Relaxed structures: C2/c Bi2Se3O10(100) on R-3 La4Ti3O12(10-14)

2 cells of Bi2Se3O10(100) on 2 of La4Ti3O12(10-14), with [01-1] along [20-2-1]; the film is strained by +4.6% and −3.8% in the plane and +0.7% along its normal. The learned potential PET-MAD placed the film on the substrate, for up to three pairs of terminations. DFT then relaxed up to 6 Å on each side of the interface, with the rest of the substrate held and the rest of the film rigid, and the same atoms of each slab alone.

The interface (24 Bi, 40 La, 240 O, 36 Se and 30 Ti atoms), relaxed in r2SCAN+rVV10:
370
Lattice="0 10.8004 0 -11.0991 0 0 0 0 57.6" pbc="T T F"
O -10.851 5.388 6.766
O -5.302 5.388 6.766
O -7.6 6.895 7.045
O -2.05 6.895 7.045
La -8.818 4.884 7.435
La -3.268 4.884 7.435
Ti -5.932 6.651 7.919
Ti -0.382 6.651 7.919
O -5.663 8.558 8.317
O -0.114 8.558 8.317
O -9.481 10.687 8.333
O -3.932 10.687 8.333
La -8.463 8.349 8.652
La -2.913 8.349 8.652
O -9.73 6.355 8.929
O -4.181 6.355 8.929
O -9.735 3.321 8.993
O -4.186 3.321 8.993
O -7.122 3.528 9.34
O -1.573 3.528 9.34
Ti -10.983 10.243 9.259
Ti -5.434 10.243 9.259
O -6.88 6.295 9.461
O -1.331 6.295 9.461
La -8.299 1.381 9.828
La -2.75 1.381 9.828
O -5.837 1.197 9.904
O -0.287 1.197 9.904
O -7.314 9.83 10.133
O -1.764 9.83 10.133
Ti -11.082 3.215 10.195
Ti -5.532 3.215 10.195
O -10.093 9.719 10.737
O -4.544 9.719 10.737
La -8.299 4.988 10.975
La -2.749 4.988 10.975
O -8.615 7.594 11.079
O -3.065 7.594 11.079
O -10.723 4.798 11.186
O -5.173 4.798 11.186
La -11.065 7.266 11.234
La -5.516 7.266 11.234
O -9.589 2.439 11.555
O -4.039 2.439 11.555
O -6.864 2.857 11.938
O -1.314 2.857 11.938
Ti -8.287 9.216 11.871
Ti -2.737 9.216 11.871
O -8.026 0.432 12.379
O -2.477 0.432 12.379
La -5.552 0.335 12.487
La -0.002 0.335 12.487
O -7.089 6.045 12.8
O -1.539 6.045 12.8
O -6.723 8.87 12.752
O -1.173 8.87 12.752
Ti -8.324 2.246 13.031
Ti -2.775 2.246 13.031
O -9.926 6.421 13.31
O -4.377 6.421 13.31
O -9.56 9.247 13.263
O -4.01 9.247 13.263
La -5.55 4.16 13.611
La 0 4.16 13.611
O -8.645 4.064 13.679
O -3.095 4.064 13.679
O -9.87 1.687 14.092
O -4.321 1.687 14.092
Ti -8.324 6.063 14.198
Ti -2.775 6.063 14.198
O -7.099 2.016 14.539
O -1.549 2.016 14.539
La -5.55 7.913 14.825
La 0 7.913 14.825
O -5.916 10.452 14.898
O -0.366 10.452 14.898
O -7.958 7.691 15.033
O -2.409 7.691 15.033
La -8.324 10.23 15.107
La -2.775 10.23 15.107
O -6.775 5.327 15.392
O -1.226 5.327 15.392
Ti -5.55 1.28 15.733
Ti 0 1.28 15.733
O -9.553 5.656 15.839
O -4.004 5.656 15.839
La -8.324 3.184 16.32
La -2.775 3.184 16.32
O -10.779 3.279 16.252
O -5.229 3.279 16.252
O -9.497 0.922 16.621
O -3.948 0.922 16.621
O -9.864 8.897 16.668
O -4.314 8.897 16.668
Ti -5.55 5.097 16.9
Ti 0 5.097 16.9
O -6.785 1.298 17.131
O -1.236 1.298 17.131
O -7.151 9.273 17.179
O -1.602 9.273 17.179
O -5.87 6.916 17.548
O -0.32 6.916 17.548
La -8.324 7.011 17.48
La -2.775 7.011 17.48
O -7.096 4.538 17.961
O -1.546 4.538 17.961
Ti -5.55 8.914 18.067
Ti 0 8.914 18.067
O -9.873 4.868 18.408
O -4.324 4.868 18.408
La -8.324 10.764 18.693
La -2.775 10.764 18.693
O -8.691 2.503 18.767
O -3.141 2.503 18.767
O -10.733 10.543 18.902
O -5.183 10.543 18.902
La -5.55 2.282 18.975
La 0 2.282 18.975
O -9.55 8.179 19.261
O -4 8.179 19.261
Ti -8.324 4.132 19.602
Ti -2.775 4.132 19.602
O -6.778 8.508 19.707
O -1.229 8.508 19.707
O -8.004 6.13 20.121
O -2.454 6.13 20.121
La -5.55 6.035 20.189
La 0 6.035 20.189
O -7.089 0.948 20.537
O -1.539 0.948 20.537
O -6.723 3.773 20.489
O -1.173 3.773 20.489
Ti -8.324 7.949 20.769
Ti -2.775 7.949 20.769
O -9.54 4.139 21
O -4.01 4.175 20.983
O -9.923 1.308 21.126
O -4.376 1.3 21.088
La -5.512 9.78 21.307
La -0.019 9.866 21.345
O -8.689 9.767 21.424
O -3.006 9.759 21.456
O -4.29 7.379 21.822
Ti -8.308 0.952 21.941
Ti -2.797 0.971 21.948
O -9.79 7.318 21.865
O -1.565 7.637 22.226
O -7.072 7.797 22.259
La -5.517 2.916 22.54
La -0.034 2.851 22.547
O -0.338 5.358 22.643
O -2.507 2.612 22.748
O -5.928 5.412 22.672
O -7.911 2.536 22.813
La -2.734 5.257 22.78
La -8.363 5.182 22.892
O -6.741 0.143 22.993
O -1 0.515 23.169
Ti -0.005 6.969 23.583
Ti -5.579 7.054 23.581
O -3.761 0.366 23.662
O -10.941 9.005 23.751
O -9.392 0.424 23.859
O -5.186 9.015 23.879
La -8.382 8.913 24.037
La -2.754 8.857 23.966
O -9.872 3.723 24.321
O -4.084 3.988 24.418
O -3.94 6.73 24.403
O -9.537 6.638 24.495
Ti -5.709 10.782 24.47
Ti -0.09 10.689 24.674
O -5.632 1.837 24.847
O -1.359 6.83 24.776
O -6.912 7.057 24.822
O -7.086 4.13 24.907
O -1.45 3.938 25.021
La -2.663 1.844 25.127
La -8.187 1.981 25.274
O -1.672 10.361 25.514
O -7.067 10.404 25.564
O -11.085 1.717 25.682
Ti -5.404 3.838 25.663
Ti -10.851 3.55 25.899
La -2.693 5.521 26.248
O -10.1 9.453 26.221
La -7.828 5.702 26.528
O -5.294 5.352 26.572
O -9.231 3.76 26.811
O -3.938 3.004 26.89
O -6.407 2.847 27.245
O -0.706 4.542 27.426
O -1.001 7.816 27.5
Se -10.6 8.476 27.461
O -9.527 7.223 27.581
Se -5.061 2.517 28.215
O -4.358 0.981 28.275
O -10.436 9.383 28.838
O -2.52 5.813 28.882
O -6.979 6.227 28.979
O -4.602 3.876 29.125
O -0.88 1.14 29.237
Bi -0.36 5.505 29.224
Se -1.87 2.495 29.366
Se -3.894 6.7 29.447
Se -7.342 7.883 29.376
Se -9.042 0.762 29.633
O -6.162 2.061 29.579
O -7.697 10.548 29.972
Bi -5.512 0.167 30.299
O -0.856 3.612 30.268
O -3.159 7.957 30.302
O -5.989 8.381 30.289
O -8.732 2.238 30.404
Bi -6.379 4.476 30.492
Bi -0.929 10.028 30.489
O -8.521 7.616 30.565
O -2.881 2.057 30.68
O -4.469 5.794 30.816
O -10.046 0.095 30.913
O -1.196 6.126 31.655
O -10.899 8.433 31.834
O -9.208 4.759 32.038
O -5.253 3.174 32.119
O -3.633 10.216 32.089
O -6.338 0.741 32.286
O -6.791 5.85 32.296
O -1.189 0.415 32.371
Bi -9.724 2.612 32.39
Bi -3.051 3.527 32.387
Bi -4.187 7.964 32.405
Bi -8.753 8.897 32.359
Se -0.715 7.227 32.797
O -7.619 2.919 33.027
O -2.083 8.261 32.969
Se -6.137 2.113 33.235
Se -8.164 5.502 33.235
Se -2.585 0.104 33.302
O -3.305 1.649 33.449
O -8.947 7.007 33.383
O -1.016 3.383 33.594
O -6.566 8.783 33.594
O -9.155 0.651 33.658
O -3.606 6.051 33.658
O -4.203 3.771 34.724
O -9.752 9.171 34.724
O -9.807 3.357 34.764
O -4.258 8.757 34.764
Se -0.269 3.849 34.993
Se -4.307 5.395 35.01
Se -5.818 9.249 34.993
Se -9.856 10.795 35.01
O -0.321 0.478 35.239
O -5.871 5.878 35.239
O -5.918 0.073 35.279
O -0.368 5.473 35.279
O -0.973 3.195 36.346
O -6.522 8.595 36.346
O -9.114 0.46 36.413
O -3.565 5.86 36.413
O -2.535 0.788 36.841
Se -3.987 1.677 36.826
O -6.77 2.102 36.764
Se -7.547 3.604 36.78
O -8.085 6.188 36.841
Se -9.537 7.077 36.826
O -1.221 7.502 36.764
Se -1.998 9.005 36.78
Bi -0.453 1.171 37.643
Bi -6.003 6.572 37.643
Bi -7.033 0.086 37.66
Bi -1.484 5.487 37.66
O -3.573 3.025 37.79
O -8.921 3.292 37.753
O -9.123 8.425 37.79
O -3.372 8.692 37.753
O -6.492 4.384 37.973
O -0.942 9.785 37.973
O -4.85 0.718 38.057
O -10.4 6.118 38.057
O -9.859 0.114 39.345
O -0.399 3.788 39.257
O -4.31 5.514 39.345
O -5.948 9.188 39.257
O -1.673 1.481 39.528
O -7.223 6.881 39.528
O -7.431 1.205 39.562
O -1.881 6.605 39.562
Bi -4.794 3.326 39.674
Bi -9.312 4.412 39.657
Bi -10.344 8.726 39.674
Bi -3.763 9.812 39.657
Se -8.804 0.894 40.537
Se -1.261 2.83 40.491
O -2.715 3.716 40.48
Se -3.254 6.294 40.537
Se -6.811 8.231 40.491
O -8.265 9.116 40.48
O -9.574 2.401 40.555
O -4.025 7.801 40.555
O -7.24 4.039 40.909
O -1.69 9.439 40.909
O -4.28 1.307 40.974
O -9.829 6.707 40.974
O -10.427 4.427 42.039
O -4.877 9.827 42.039
O -4.932 4.013 42.08
O -10.481 9.413 42.08
Se -4.981 0.651 42.326
Se -6.493 4.505 42.308
Se -10.53 6.051 42.326
Se -0.943 9.905 42.308
O -1.042 0.729 42.594
O -6.545 1.134 42.555
O -6.592 6.129 42.594
O -0.996 6.534 42.555
O -4.239 1.116 43.728
O -7.196 3.851 43.662
O -9.788 6.516 43.728
O -1.647 9.251 43.662
O -1.897 2.881 44.038
O -7.447 8.281 44.038
Se -10.23 2.391 44.189
Se -2.662 4.394 44.157
Se -4.68 7.791 44.189
Se -8.211 9.794 44.157
O -8.754 1.587 44.262
O -3.204 6.987 44.262
Bi -2.162 0.891 44.95
Bi -6.598 1.935 44.979
Bi -7.712 6.291 44.95
Bi -1.049 7.335 44.979
O -9.938 3.799 45.115
O -4.044 4.116 45.077
O -4.388 9.2 45.115
O -9.594 9.516 45.077
O -11.087 1.461 45.431
O -1.602 5.138 45.363
O -5.538 6.861 45.431
O -7.151 10.538 45.363
O -6.381 4.345 46.458
O -0.831 9.745 46.458
O -2.559 2.173 46.699
O -8.109 7.574 46.699
O -5.006 1.122 46.88
O -7.806 2.244 46.851
O -10.556 6.522 46.88
O -2.257 7.644 46.851
Bi -10.919 4.201 47.02
Bi -4.457 5.288 47.028
Bi -5.37 9.601 47.02
Bi -10.006 10.688 47.028
O -8.76 4.688 47.359
O -3.211 10.088 47.359
Se -7.436 3.665 47.703
Se -1.886 9.065 47.703
Se -3.728 1.846 47.896
Se -9.278 7.246 47.896
O -4.404 3.37 48.161
O -9.954 8.77 48.161
O -10.073 2.51 48.346
O -4.523 7.91 48.346
O -0.487 0.43 48.65
O -6.037 5.831 48.65
O -1.433 2.929 49.252
O -6.982 8.329 49.252
Se -0.17 1.906 49.416
Se -5.719 7.306 49.416
O -10.656 1.712 50.879
O -5.107 7.112 50.879

The strained slab of C2/c Bi2Se3O10(100) alone (24 Bi, 120 O and 36 Se atoms), relaxed in r2SCAN+rVV10:
180
Lattice="0 10.8004 0 -11.0991 0 0 0 0 38.4" pbc="T T F"
O -5.396 2.789 6.987
O -10.912 8.173 6.989
Se -5.008 2.533 8.508
Se -10.544 7.92 8.515
O -3.818 1.451 8.834
O -9.359 6.836 8.857
O -4.692 3.978 9.344
O -6.311 1.952 9.449
O -0.757 7.341 9.444
O -10.234 9.366 9.351
O -0.759 1.093 9.728
O -6.298 6.503 9.729
Se -1.44 2.616 9.99
Se -6.981 8.025 9.991
Se -8.889 0.79 10.184
Se -3.339 6.189 10.185
O -2.022 5.146 10.512
O -7.568 10.553 10.511
Bi -5.429 0.309 10.855
O -0.152 3.378 10.941
Bi -6.307 4.596 10.88
Bi -10.981 5.698 10.856
O -5.689 8.789 10.934
Bi -0.755 9.989 10.883
O -8.479 2.197 11.04
O -2.923 7.594 11.042
O -2.553 2.276 11.234
O -8.085 7.682 11.241
O -9.922 0.13 11.452
O -4.373 5.531 11.454
O -5.24 2.989 12.421
O -10.788 8.386 12.422
O -9.141 4.75 12.52
O -3.589 10.152 12.518
O -1.135 0.35 12.842
O -6.388 0.672 12.804
O -6.685 5.747 12.846
O -0.84 6.07 12.804
Bi -9.7 2.555 12.885
Bi -3.057 3.584 12.936
Bi -4.147 7.957 12.884
Bi -8.605 8.986 12.939
O -7.572 2.885 13.649
O -2.02 8.285 13.65
Se -2.541 0.085 13.749
Se -6.09 2.088 13.703
Se -0.539 7.485 13.703
Se -8.093 5.484 13.75
O -3.302 1.606 13.857
O -8.852 7.006 13.857
O -0.998 3.365 14.144
O -6.548 8.765 14.144
O -9.137 0.633 14.209
O -3.588 6.033 14.209
O -9.789 3.339 15.315
O -4.185 3.752 15.274
O -4.24 8.739 15.315
O -9.735 9.153 15.274
Se -0.251 3.83 15.543
Se -5.801 9.231 15.543
Se -4.289 5.376 15.561
Se -9.838 10.777 15.561
O -5.9 0.054 15.829
O -0.303 0.459 15.79
O -0.35 5.455 15.829
O -5.853 5.859 15.79
O -0.955 3.177 16.896
O -6.504 8.577 16.896
O -9.096 0.442 16.963
O -3.547 5.842 16.963
O -6.753 2.083 17.315
Se -7.529 3.586 17.331
O -1.203 7.484 17.315
Se -1.98 8.986 17.331
O -2.517 0.769 17.392
Se -3.969 1.659 17.377
O -8.067 6.17 17.392
Se -9.519 7.059 17.377
Bi -7.016 0.068 18.211
Bi -0.435 1.153 18.194
Bi -1.466 5.468 18.211
Bi -5.985 6.553 18.194
O -3.555 3.006 18.34
O -8.903 3.274 18.304
O -9.105 8.407 18.34
O -3.354 8.674 18.304
O -6.474 4.366 18.524
O -0.924 9.766 18.524
O -4.832 0.699 18.608
O -10.382 6.099 18.608
O -0.381 3.769 19.808
O -5.93 9.169 19.808
O -9.841 0.095 19.895
O -4.292 5.495 19.895
O -7.413 1.186 20.113
O -1.656 1.462 20.079
O -1.863 6.586 20.113
O -7.205 6.863 20.079
Bi -4.776 3.307 20.225
Bi -9.294 4.394 20.208
Bi -10.326 8.708 20.225
Bi -3.745 9.794 20.208
Se -1.243 2.812 21.041
O -2.697 3.697 21.03
Se -6.793 8.212 21.041
O -8.247 9.097 21.03
Se -8.786 0.875 21.087
O -9.556 2.382 21.105
Se -3.236 6.275 21.087
O -4.007 7.782 21.105
O -4.262 1.289 21.524
O -7.222 4.021 21.46
O -9.812 6.689 21.524
O -1.672 9.421 21.46
O -4.914 3.994 22.63
O -10.409 4.408 22.59
O -10.463 9.395 22.63
O -4.859 9.809 22.59
Se -4.963 0.632 22.876
Se -6.475 4.487 22.859
Se -10.512 6.032 22.876
Se -0.925 9.887 22.859
O -1.025 0.71 23.145
O -6.527 1.115 23.105
O -6.574 6.111 23.145
O -0.978 6.515 23.105
O -7.178 3.833 24.212
O -1.629 9.233 24.212
O -4.221 1.098 24.279
O -9.77 6.498 24.279
O -1.879 2.862 24.589
O -7.429 8.262 24.589
Se -10.212 2.372 24.74
Se -2.644 4.375 24.708
Se -4.662 7.772 24.74
Se -8.193 9.775 24.708
O -8.736 1.568 24.812
O -3.187 6.968 24.812
Bi -2.144 0.873 25.501
Bi -6.58 1.916 25.53
Bi -7.694 6.273 25.501
Bi -1.031 7.316 25.53
O -4.026 4.097 25.628
O -9.576 9.498 25.628
O -9.92 3.781 25.666
O -4.37 9.181 25.666
O -1.584 5.119 25.914
O -7.133 10.519 25.914
O -11.069 1.442 25.982
O -5.52 6.842 25.982
O -6.363 4.327 27.009
O -0.813 9.727 27.009
O -2.541 2.155 27.25
O -8.091 7.555 27.25
O -4.988 1.103 27.431
O -7.788 2.225 27.402
O -10.538 6.504 27.431
O -2.239 7.625 27.402
Bi -10.901 4.182 27.571
Bi -4.439 5.27 27.579
Bi -5.352 9.583 27.571
Bi -9.989 10.67 27.579
O -8.742 4.669 27.909
O -3.193 10.069 27.909
Se -7.418 3.646 28.254
Se -1.869 9.046 28.254
Se -3.71 1.827 28.447
Se -9.26 7.228 28.447
O -4.386 3.351 28.712
O -9.936 8.752 28.712
O -10.055 2.491 28.897
O -4.505 7.891 28.897
O -0.469 0.412 29.201
O -6.019 5.812 29.201
O -1.415 2.911 29.802
O -6.964 8.311 29.802
Se -0.152 1.887 29.967
Se -5.701 7.287 29.967
O -10.639 1.693 31.429
O -5.089 7.093 31.429

The interface (24 Bi, 40 La, 240 O, 36 Se and 30 Ti atoms), relaxed in r2SCAN+rVV10:
370
Lattice="0 10.8004 0 -11.0991 0 0 0 0 57.6" pbc="T T F"
O -5.975 5.248 6.837
O -0.426 5.248 6.837
La -5.9 3.057 7.332
La -0.35 3.057 7.332
O -6.685 0.734 7.865
O -1.135 0.734 7.865
Ti -5.707 6.598 8.024
Ti -0.158 6.598 8.024
O -5.821 8.518 7.984
O -0.271 8.518 7.984
O -9.519 10.659 8.159
O -3.969 10.659 8.159
La -8.491 8.466 8.69
La -2.941 8.466 8.69
O -9.905 3.181 8.864
O -4.355 3.181 8.864
O -9.708 6.423 8.894
O -4.159 6.423 8.894
Ti -5.629 10.429 8.864
Ti -0.079 10.429 8.864
O -7.003 3.354 9.28
O -1.453 3.354 9.28
O -6.926 6.457 9.33
O -1.376 6.457 9.33
La -8.351 1.23 9.716
La -2.801 1.23 9.716
O -7.244 9.797 10.098
O -1.695 9.797 10.098
O -11.061 1.12 10.165
O -5.512 1.12 10.165
Ti -11.022 3.112 10.44
Ti -5.473 3.112 10.44
O -9.994 9.56 10.546
O -4.444 9.56 10.546
La -8.325 5.04 10.673
La -2.776 5.04 10.673
O -10.747 4.849 11.071
O -5.197 4.849 11.071
O -8.552 7.534 11.057
O -3.002 7.534 11.057
La -11.091 7.34 11.26
La -5.542 7.34 11.26
O -9.355 2.701 11.447
O -3.805 2.701 11.447
Ti -8.355 9.196 11.788
Ti -2.806 9.196 11.788
O -6.687 2.777 11.95
O -1.138 2.777 11.95
O -8.109 0.451 12.247
O -2.559 0.451 12.247
La -5.554 0.202 12.384
La -0.005 0.202 12.384
O -6.723 8.87 12.709
O -1.173 8.87 12.709
O -7.089 6.045 12.756
O -1.539 6.045 12.756
Ti -8.324 2.246 12.988
Ti -2.775 2.246 12.988
O -9.56 9.247 13.219
O -4.01 9.247 13.219
O -9.926 6.421 13.267
O -4.377 6.421 13.267
O -8.645 4.064 13.635
O -3.095 4.064 13.635
La -5.55 4.16 13.567
La 0 4.16 13.567
O -9.87 1.687 14.049
O -4.321 1.687 14.049
Ti -8.324 6.063 14.155
Ti -2.775 6.063 14.155
O -7.099 2.016 14.496
O -1.549 2.016 14.496
La -5.55 7.913 14.781
La 0 7.913 14.781
O -5.916 10.452 14.855
O -0.366 10.452 14.855
O -7.958 7.691 14.99
O -2.409 7.691 14.99
La -8.324 10.23 15.063
La -2.775 10.23 15.063
O -6.775 5.327 15.349
O -1.226 5.327 15.349
Ti -5.55 1.28 15.69
Ti 0 1.28 15.69
O -9.553 5.656 15.795
O -4.004 5.656 15.795
O -10.779 3.279 16.209
O -5.229 3.279 16.209
La -8.324 3.184 16.277
La -2.775 3.184 16.277
O -9.497 0.922 16.577
O -3.948 0.922 16.577
O -9.864 8.897 16.625
O -4.314 8.897 16.625
Ti -5.55 5.097 16.857
Ti 0 5.097 16.857
O -6.785 1.298 17.088
O -1.236 1.298 17.088
O -7.151 9.273 17.136
O -1.602 9.273 17.136
La -8.324 7.011 17.436
La -2.775 7.011 17.436
O -5.87 6.916 17.504
O -0.32 6.916 17.504
O -7.096 4.538 17.918
O -1.546 4.538 17.918
Ti -5.55 8.914 18.023
Ti 0 8.914 18.023
O -9.873 4.868 18.364
O -4.324 4.868 18.364
La -8.324 10.764 18.65
La -2.775 10.764 18.65
O -8.691 2.503 18.724
O -3.141 2.503 18.724
La -5.55 2.282 18.932
La 0 2.282 18.932
O -10.733 10.543 18.858
O -5.183 10.543 18.858
O -9.55 8.179 19.217
O -4 8.179 19.217
Ti -8.324 4.132 19.558
Ti -2.775 4.132 19.558
O -6.778 8.508 19.664
O -1.229 8.508 19.664
La -5.55 6.035 20.146
La 0 6.035 20.146
O -8.004 6.13 20.078
O -2.454 6.13 20.078
O -6.723 3.773 20.446
O -1.173 3.773 20.446
O -7.089 0.948 20.494
O -1.539 0.948 20.494
Ti -8.324 7.949 20.725
Ti -2.775 7.949 20.725
O -9.918 1.298 21.047
O -4.37 1.322 21.019
O -9.554 4.2 20.964
O -3.981 4.197 20.977
La -5.58 9.938 21.33
La -0.006 9.928 21.304
O -8.582 9.753 21.428
O -3.032 9.765 21.443
O -4.288 7.322 21.807
Ti -8.295 1.003 21.929
Ti -2.806 1.005 21.898
O -9.863 7.385 21.852
O -7.128 7.629 22.148
O -1.597 7.679 22.215
La -11.097 2.912 22.452
La -5.571 2.868 22.502
O -5.923 5.325 22.626
O -0.399 5.366 22.648
O -2.558 2.633 22.714
O -8.046 2.659 22.677
O -6.608 0.566 23.128
La -2.792 5.19 23.057
O -0.959 0.648 23.187
La -8.314 5.151 23.19
Ti -5.608 7.041 23.268
Ti -0.077 7.064 23.339
O -9.32 0.396 23.62
O -3.806 0.403 23.596
O -5.463 9.037 23.593
O -10.925 9.089 23.702
La -8.348 8.895 23.891
La -2.86 8.918 24.035
O -9.729 3.65 24.423
O -4.189 3.846 24.463
O -9.764 6.747 24.546
O -4.179 6.841 24.488
O -6.93 6.944 24.641
Ti -0.022 10.742 24.627
O -1.355 6.983 24.753
Ti -5.513 10.61 24.813
O -1.309 3.705 24.852
O -6.933 3.804 24.863
La -8.106 1.717 25.077
La -2.762 1.775 25.102
O -7.162 10.25 25.491
O -1.557 10.405 25.516
O -5.414 1.678 25.581
O -10.592 1.517 25.754
Ti -10.907 3.394 25.782
Ti -5.399 3.717 25.79
O -4.429 9.578 25.892
O -9.775 9.381 26.03
La -5.554 7.388 26.347
La -11.075 6.757 26.514
O -5.461 5.16 26.895
O -10.414 4.71 26.955
O -3.755 3.059 27.217
O -7.738 8.216 27.357
O -1.223 2.809 27.483
Se -8.976 9.297 27.49
O -2.219 5.429 27.627
Se -2.453 3.831 27.884
O -8.701 0.034 28.027
O -10.113 8.403 28.35
O -7.653 2.514 29.12
O -1.855 7.801 29.378
Se -10.548 2.094 29.532
O -2.647 3.728 29.549
Se -7.022 4.014 29.502
Se -4.912 7.429 29.63
Se -1.229 9.361 29.628
O -0.883 1.226 29.863
O -7.911 9.145 29.907
O -6.37 6.651 30.013
Bi -7.603 0.376 30.323
Bi -8.547 7.304 30.298
O -4.995 8.934 30.346
Bi -3.011 1.52 30.431
O -10.774 3.545 30.387
O -5.566 3.647 30.387
O -9.624 1.204 30.75
Bi -1.862 5.878 30.679
O -2.4 10.095 30.744
O -3.969 6.546 30.797
O 0 9.036 30.767
O -7.909 4.572 30.918
O -4.645 0.678 32.037
O -10.401 6.15 32.047
O -3.216 4.498 32.098
O -7.122 1.797 32.254
O -2.087 2.092 32.254
Bi -5.497 4.849 32.266
O -8.718 10.085 32.315
Bi -9.712 3.968 32.359
O -1.69 7.2 32.433
O -7.843 7.528 32.369
Bi -4.159 9.273 32.462
Bi -10.894 10.414 32.52
O -6.327 9.682 32.784
O -0.879 4.319 32.936
Se -5.802 1.447 33.205
Se -2.328 3.505 33.221
O -5.029 2.965 33.3
Se -0.264 6.886 33.349
Se -7.792 8.96 33.274
O -10.645 8.402 33.469
O -10.465 2.01 33.748
O -7.506 4.742 33.684
O -4.916 7.41 33.748
O -1.956 10.142 33.684
O -4.319 5.13 34.814
O -9.868 10.53 34.814
O -9.814 4.716 34.854
O -4.264 10.116 34.854
Se -9.764 1.353 35.1
Se -8.253 5.208 35.083
Se -4.215 6.754 35.1
Se -2.703 10.608 35.083
O -8.2 1.836 35.33
O -2.651 7.237 35.33
O -2.603 1.432 35.369
O -8.153 6.832 35.369
O -7.549 4.554 36.436
O -1.999 9.954 36.436
O -10.507 1.819 36.503
O -4.957 7.219 36.503
O -5.986 2.147 36.932
Se -4.535 3.036 36.916
O -1.751 3.461 36.855
Se -0.974 4.963 36.871
O -0.437 7.547 36.932
Se -10.084 8.436 36.916
O -7.301 8.861 36.855
Se -6.524 10.363 36.871
Bi -8.069 2.53 37.733
Bi -2.519 7.93 37.733
Bi -1.488 1.445 37.75
O -10.7 4.651 37.844
Bi -7.038 6.846 37.75
O -5.15 10.051 37.844
O -4.948 4.384 37.88
O -10.498 9.784 37.88
O -7.579 0.343 38.064
O -3.672 2.076 38.148
O -2.03 5.743 38.064
O -9.221 7.477 38.148
O -8.123 5.146 39.348
O -2.573 10.547 39.348
O -9.761 1.472 39.435
O -4.212 6.872 39.435
O -6.848 2.84 39.618
O -1.298 8.24 39.618
Bi -4.759 0.371 39.748
O -1.091 2.564 39.653
Bi -10.308 5.771 39.748
O -6.641 7.964 39.653
Bi -3.728 4.685 39.765
Bi -9.277 10.085 39.765
Se -10.817 2.252 40.627
O -10.046 3.759 40.645
Se -7.26 4.189 40.581
O -5.806 5.074 40.57
Se -5.268 7.653 40.627
O -4.497 9.159 40.645
Se -1.711 9.589 40.581
O -0.257 10.475 40.57
O -1.282 5.398 41
O -6.832 10.798 41
O -4.242 2.666 41.064
O -9.791 8.066 41.064
O -3.644 0.385 42.13
O -9.194 5.786 42.13
O -3.59 5.372 42.17
O -9.139 10.772 42.17
Se -7.579 0.464 42.398
Se -3.541 2.009 42.416
Se -2.029 5.864 42.398
Se -9.09 7.41 42.416
O -1.976 2.492 42.645
O -7.526 7.893 42.645
O -7.479 2.088 42.685
O -1.929 7.488 42.685
O -4.283 2.475 43.819
O -1.325 5.21 43.752
O -9.832 7.875 43.819
O -6.875 10.61 43.752
O -6.624 4.239 44.129
O -1.075 9.64 44.129
Se -0.31 0.352 44.248
Se -5.86 5.752 44.248
Se -9.391 3.749 44.28
Se -3.841 9.15 44.28
O -10.867 2.945 44.352
O -5.317 8.345 44.352
Bi -6.359 2.25 45.041
Bi -0.81 7.65 45.041
Bi -1.923 3.294 45.07
Bi -7.473 8.694 45.07
O -10.027 0.074 45.167
O -9.683 5.158 45.206
O -4.478 5.474 45.167
O -4.134 10.558 45.206
O -1.37 1.096 45.454
O -8.533 2.82 45.522
O -6.92 6.497 45.454
O -2.984 8.22 45.522
O -7.69 0.304 46.548
O -2.141 5.704 46.548
O -5.963 3.532 46.789
O -0.413 8.932 46.789
O -0.715 3.602 46.941
O -6.265 9.002 46.941
O -3.516 2.481 46.971
O -9.065 7.881 46.971
Bi -3.152 0.16 47.111
Bi -9.614 1.247 47.119
Bi -8.701 5.56 47.111
Bi -4.065 6.647 47.119
O -5.311 0.646 47.449
O -10.861 6.046 47.449
Se -1.086 5.023 47.794
Se -6.635 10.424 47.794
Se -4.793 3.205 47.987
Se -10.343 8.605 47.987
O -4.118 4.729 48.252
O -9.667 10.129 48.252
O -9.548 3.869 48.437
O -3.998 9.269 48.437
O -8.034 1.789 48.741
O -2.485 7.189 48.741
O -7.089 4.288 49.342
O -1.54 9.688 49.342
Se -8.352 3.264 49.507
Se -2.803 8.665 49.507
O -8.964 3.07 50.969
O -3.415 8.47 50.969
